Relaxed surfaces of Hf2GaAl (I41md)

Miller indices refer to the conventional cell with roughly a = 3.8 Å, c = 20.4 Å. A slab's termination, or an adsorbate's site, needn't be the most stable one. Unless it was free, the lattice is the bulk crystal's, which may come from another functional.

A (001) slab (4 Al, 4 Ga and 8 Hf atoms), relaxed in r2SCAN with the first 8 atoms held:
16
Lattice="3.8448 0 0 0 3.8448 0 0 0 33.2436" pbc="T T F"
Hf 1.922 1.922 12.589
Al 0 0 13.294
Ga 1.922 0 14.889
Hf 0 1.922 15.565
Hf 1.922 0 17.678
Al 0 1.922 18.383
Ga 0 0 19.978
Hf 1.922 1.922 20.654
Hf 0 1.922 7.764
Al 1.922 0 8.103
Ga 1.922 1.922 9.832
Hf 0 0 10.438
Hf 0 0 22.808
Al 1.922 1.922 23.433
Ga 0 1.922 25.18
Hf 1.922 0 25.495

A (110) slab (8 Al, 8 Ga and 16 Hf atoms), relaxed in r2SCAN:
32
Lattice="5.4374 0 0 -2.7187 10.1782 0 0 0 24.5154" pbc="T T F"
Al 1.287 9.638 7.29
Ga -1.249 6.03 7.39
Hf 1.368 6.86 7.702
Hf -1.352 8.742 7.77
Ga 0.047 0.989 8.647
Al 2.637 4.427 8.551
Hf 2.756 1.559 8.976
Hf -0.108 3.799 9.045
Hf 1.261 8.848 10.084
Hf -1.324 6.695 10.186
Ga 1.412 6.031 10.274
Al -1.459 9.552 10.364
Hf 2.848 3.773 11.37
Hf -0.038 1.688 11.488
Ga 2.685 0.981 11.631
Al 0.101 4.473 11.707
Al 1.461 9.562 12.808
Ga -1.393 6.07 12.884
Hf 1.321 6.777 13.028
Hf -1.23 8.862 13.145
Ga 0.053 0.942 14.241
Al 2.619 4.463 14.152
Hf 2.754 1.606 14.329
Hf -0.099 3.759 14.431
Hf -1.322 6.648 15.539
Hf 1.252 8.888 15.471
Ga 1.407 6.078 15.868
Al -1.441 9.516 15.964
Hf 2.726 3.653 16.745
Hf 0.009 1.771 16.813
Ga 2.829 0.941 17.125
Al -0.072 4.548 17.225

A (112) slab (8 Al, 8 Ga and 16 Hf atoms), relaxed in r2SCAN with the first 16 atoms held:
32
Lattice="5.4374 0 0 0 10.535 0 0 0 23.7815" pbc="T T F"
Ga 2.719 0.236 10.127
Ga 1.359 5.504 10.127
Hf 0 0.89 10.301
Hf 4.078 6.157 10.301
Hf 2.719 2.931 10.846
Hf 1.359 8.198 10.846
Al 0 3.612 11.028
Al 4.078 8.879 11.028
Ga 4.078 4.802 12.753
Ga 0 10.069 12.753
Hf 2.719 0.188 12.928
Hf 1.359 5.456 12.928
Hf 0 2.229 13.473
Hf 4.078 7.497 13.473
Al 2.719 2.91 13.655
Al 1.359 8.177 13.655
Ga 5.267 0.962 7.419
Ga 4.248 6.23 7.419
Hf 2.644 1.614 7.85
Hf 1.434 6.881 7.85
Al 2.724 4.373 8.246
Al 1.354 9.641 8.246
Hf 5.423 3.607 8.275
Hf 4.092 8.875 8.275
Hf 4.098 4.789 15.465
Hf 5.417 10.056 15.465
Ga 1.366 4.028 15.561
Ga 2.712 9.296 15.561
Hf 2.6 1.473 15.922
Hf 1.478 6.74 15.922
Al 5.253 2.203 16.403
Al 4.262 7.471 16.403

A (114) slab (10 Al, 10 Ga and 20 Hf atoms), relaxed in r2SCAN with the first 16 atoms held:
40
Lattice="5.4374 0 0 2.7187 11.5395 0 0 0 26.2382" pbc="T T F"
Ga 1.359 4.704 11.097
Hf 2.719 2.035 11.212
Hf 4.078 5.301 11.416
Al 5.437 2.657 11.544
Ga 2.719 9.833 12.296
Hf 6.797 7.165 12.411
Hf 5.437 10.43 12.615
Al 4.078 7.786 12.743
Ga 4.078 3.423 13.495
Hf 5.437 0.754 13.61
Hf 1.359 4.02 13.814
Al 2.719 1.376 13.942
Ga 5.437 8.552 14.694
Hf 4.078 5.883 14.809
Hf 2.719 9.149 15.013
Al 6.797 6.505 15.141
Ga 5.462 0.901 7.377
Al 4.255 10.428 7.711
Hf 6.999 9.853 7.857
Hf 2.851 1.38 8.018
Ga 4.226 6.011 8.617
Hf 5.416 3.273 8.857
Al 2.706 4.019 8.988
Hf 6.843 6.586 9.165
Hf 3.977 8.482 9.886
Ga 5.413 11.083 9.946
Hf 5.436 0.16 10.182
Al 6.725 9.041 10.41
Ga 1.293 2.157 15.86
Hf 5.333 10.974 16.086
Al 5.333 0.132 16.262
Hf 3.984 2.739 16.322
Hf 1.448 4.615 17.058
Ga 2.709 7.189 17.271
Hf 5.43 7.915 17.338
Al 4.238 5.198 17.68
Hf 2.88 9.813 18.18
Hf 1.481 1.298 18.386
Ga 4.184 0.786 18.454
Al 5.488 10.294 18.963
